Relaxed structures from a DFT study of CH2C(C)CH adsorbed on Ru(0001)

They can include metastable forms and reference structures, such as a clean host or a free molecule. Learned potentials proposed many of the starting structures, and made any amorphous part.

A slab (C4H3Ru64), relaxed in rev-vdW-DF2 with the first 32 atoms held:
71
Lattice="10.8425 0 0 -5.4212 9.3898 0 0 0 22.5" pbc="T T F"
Ru 0 1.565 6
Ru 2.711 1.565 6
Ru 5.421 1.565 6
Ru 8.132 1.565 6
Ru -1.355 3.912 6
Ru 1.355 3.912 6
Ru 4.066 3.912 6
Ru 6.777 3.912 6
Ru -2.711 6.26 6
Ru 0 6.26 6
Ru 2.711 6.26 6
Ru 5.421 6.26 6
Ru -4.066 8.607 6
Ru -1.355 8.607 6
Ru 1.355 8.607 6
Ru 4.066 8.607 6
Ru 1.355 0.783 8.138
Ru 4.066 0.783 8.138
Ru 6.777 0.783 8.138
Ru 9.487 0.783 8.138
Ru 0 3.13 8.138
Ru 2.711 3.13 8.138
Ru 5.421 3.13 8.138
Ru 8.132 3.13 8.138
Ru -1.355 5.477 8.138
Ru 1.355 5.477 8.138
Ru 4.066 5.477 8.138
Ru 6.777 5.477 8.138
Ru -2.711 7.825 8.138
Ru 0 7.825 8.138
Ru 2.711 7.825 8.138
Ru 5.421 7.825 8.138
Ru 5.441 6.259 10.237
Ru 1.354 8.607 10.248
Ru 0.003 1.555 10.273
Ru 2.709 1.565 10.275
Ru 5.427 1.555 10.272
Ru 8.134 1.558 10.274
Ru -1.353 3.909 10.265
Ru 1.361 3.912 10.265
Ru 4.073 3.9 10.272
Ru 6.775 3.914 10.272
Ru -2.709 6.255 10.273
Ru 0.01 6.259 10.277
Ru 2.721 6.256 10.277
Ru -4.053 8.601 10.252
Ru -1.342 8.609 10.272
Ru 4.075 8.588 10.268
Ru 1.354 0.777 12.334
Ru 4.063 0.783 12.326
Ru 6.778 0.791 12.324
Ru 9.492 0.803 12.335
Ru -0.006 3.131 12.322
Ru 2.701 3.096 12.328
Ru 5.43 3.07 12.329
Ru 8.122 3.152 12.334
Ru -1.364 5.478 12.335
Ru 1.319 5.479 12.33
Ru -2.68 7.848 12.322
Ru 0.013 7.819 12.326
Ru 3.967 5.405 12.444
Ru 6.851 5.418 12.412
Ru 2.714 7.822 12.399
Ru 5.42 7.941 12.438
C 5.567 6.271 13.6
C 3.924 7.84 14.054
C 4.346 6.44 14.344
C 3.556 5.314 14.688
H 3.896 8.576 14.867
H 2.53 5.477 15.03
H 4.052 4.412 15.054

A slab (C4H3Ru64), relaxed in rev-vdW-DF2 with the first 32 atoms held:
71
Lattice="10.8425 0 0 -5.4212 9.3898 0 0 0 22.5" pbc="T T F"
Ru 0 1.565 6
Ru 2.711 1.565 6
Ru 5.421 1.565 6
Ru 8.132 1.565 6
Ru -1.355 3.912 6
Ru 1.355 3.912 6
Ru 4.066 3.912 6
Ru 6.777 3.912 6
Ru -2.711 6.26 6
Ru 0 6.26 6
Ru 2.711 6.26 6
Ru 5.421 6.26 6
Ru -4.066 8.607 6
Ru -1.355 8.607 6
Ru 1.355 8.607 6
Ru 4.066 8.607 6
Ru 1.355 0.783 8.138
Ru 4.066 0.783 8.138
Ru 6.777 0.783 8.138
Ru 9.487 0.783 8.138
Ru 0 3.13 8.138
Ru 2.711 3.13 8.138
Ru 5.421 3.13 8.138
Ru 8.132 3.13 8.138
Ru -1.355 5.477 8.138
Ru 1.355 5.477 8.138
Ru 4.066 5.477 8.138
Ru 6.777 5.477 8.138
Ru -2.711 7.825 8.138
Ru 0 7.825 8.138
Ru 2.711 7.825 8.138
Ru 5.421 7.825 8.138
Ru 0.014 6.246 10.245
Ru 0.005 1.554 10.272
Ru 2.717 1.555 10.275
Ru 5.419 1.557 10.28
Ru 8.135 1.563 10.262
Ru -1.339 3.902 10.269
Ru 1.358 3.919 10.284
Ru 4.071 3.911 10.268
Ru 6.784 3.908 10.27
Ru -2.71 6.261 10.276
Ru 2.706 6.253 10.277
Ru 5.428 6.258 10.268
Ru -4.066 8.604 10.252
Ru -1.36 8.597 10.265
Ru 1.373 8.604 10.261
Ru 4.08 8.603 10.274
Ru 1.349 0.791 12.326
Ru 6.804 0.8 12.329
Ru 9.482 0.774 12.327
Ru 0.012 3.072 12.333
Ru 2.705 3.144 12.335
Ru 5.422 3.131 12.326
Ru 8.138 3.13 12.335
Ru 4.042 5.478 12.337
Ru 6.784 5.471 12.336
Ru 2.75 7.848 12.325
Ru 5.445 7.815 12.33
Ru 4.078 0.787 12.365
Ru -1.45 5.404 12.377
Ru 1.413 5.448 12.437
Ru -2.72 7.806 12.423
Ru 0.028 7.925 12.369
C -0.066 6.223 13.54
C -1.444 8.194 13.977
C -0.487 7.207 14.56
H -1.635 9.052 14.653
C 0.03 7.278 15.823
H 0.75 6.537 16.17
H -0.293 8.055 16.516

A slab (C4H3Ru64), relaxed in rev-vdW-DF2 with the first 32 atoms held:
71
Lattice="10.8425 0 0 -5.4212 9.3898 0 0 0 22.5" pbc="T T F"
Ru 0 1.565 6
Ru 2.711 1.565 6
Ru 5.421 1.565 6
Ru 8.132 1.565 6
Ru -1.355 3.912 6
Ru 1.355 3.912 6
Ru 4.066 3.912 6
Ru 6.777 3.912 6
Ru -2.711 6.26 6
Ru 0 6.26 6
Ru 2.711 6.26 6
Ru 5.421 6.26 6
Ru -4.066 8.607 6
Ru -1.355 8.607 6
Ru 1.355 8.607 6
Ru 4.066 8.607 6
Ru 1.355 0.783 8.138
Ru 4.066 0.783 8.138
Ru 6.777 0.783 8.138
Ru 9.487 0.783 8.138
Ru 0 3.13 8.138
Ru 2.711 3.13 8.138
Ru 5.421 3.13 8.138
Ru 8.132 3.13 8.138
Ru -1.355 5.477 8.138
Ru 1.355 5.477 8.138
Ru 4.066 5.477 8.138
Ru 6.777 5.477 8.138
Ru -2.711 7.825 8.138
Ru 0 7.825 8.138
Ru 2.711 7.825 8.138
Ru 5.421 7.825 8.138
Ru 6.793 3.924 10.248
Ru -1.356 8.597 10.249
Ru 0.007 1.563 10.266
Ru 2.713 1.556 10.276
Ru 5.414 1.554 10.266
Ru 8.124 1.559 10.276
Ru -1.351 3.903 10.265
Ru 1.359 3.923 10.265
Ru 4.069 3.907 10.251
Ru 5.412 6.249 10.275
Ru -2.703 6.269 10.278
Ru -0.006 6.261 10.273
Ru 2.726 6.252 10.28
Ru -4.061 8.601 10.266
Ru 1.358 8.605 10.279
Ru 4.07 8.6 10.267
Ru 1.35 0.782 12.337
Ru 6.81 0.758 12.348
Ru 9.488 0.776 12.322
Ru 0.005 3.129 12.331
Ru 8.171 3.144 12.324
Ru -1.357 5.472 12.327
Ru 1.314 5.513 12.329
Ru 6.819 5.503 12.334
Ru -0.002 7.814 12.325
Ru 2.722 7.816 12.335
Ru 5.403 7.802 12.335
Ru -2.702 7.852 12.332
Ru 4.026 0.781 12.424
Ru 2.579 3.079 12.382
Ru 5.539 3.131 12.434
Ru 4.051 5.542 12.431
C 3.89 3.903 13.594
C 4.916 1.68 14.019
C 4.844 3.109 14.376
H 5.666 1.115 14.614
C 6.112 3.756 14.599
H 6.12 4.831 14.814
H 6.938 3.178 15.022
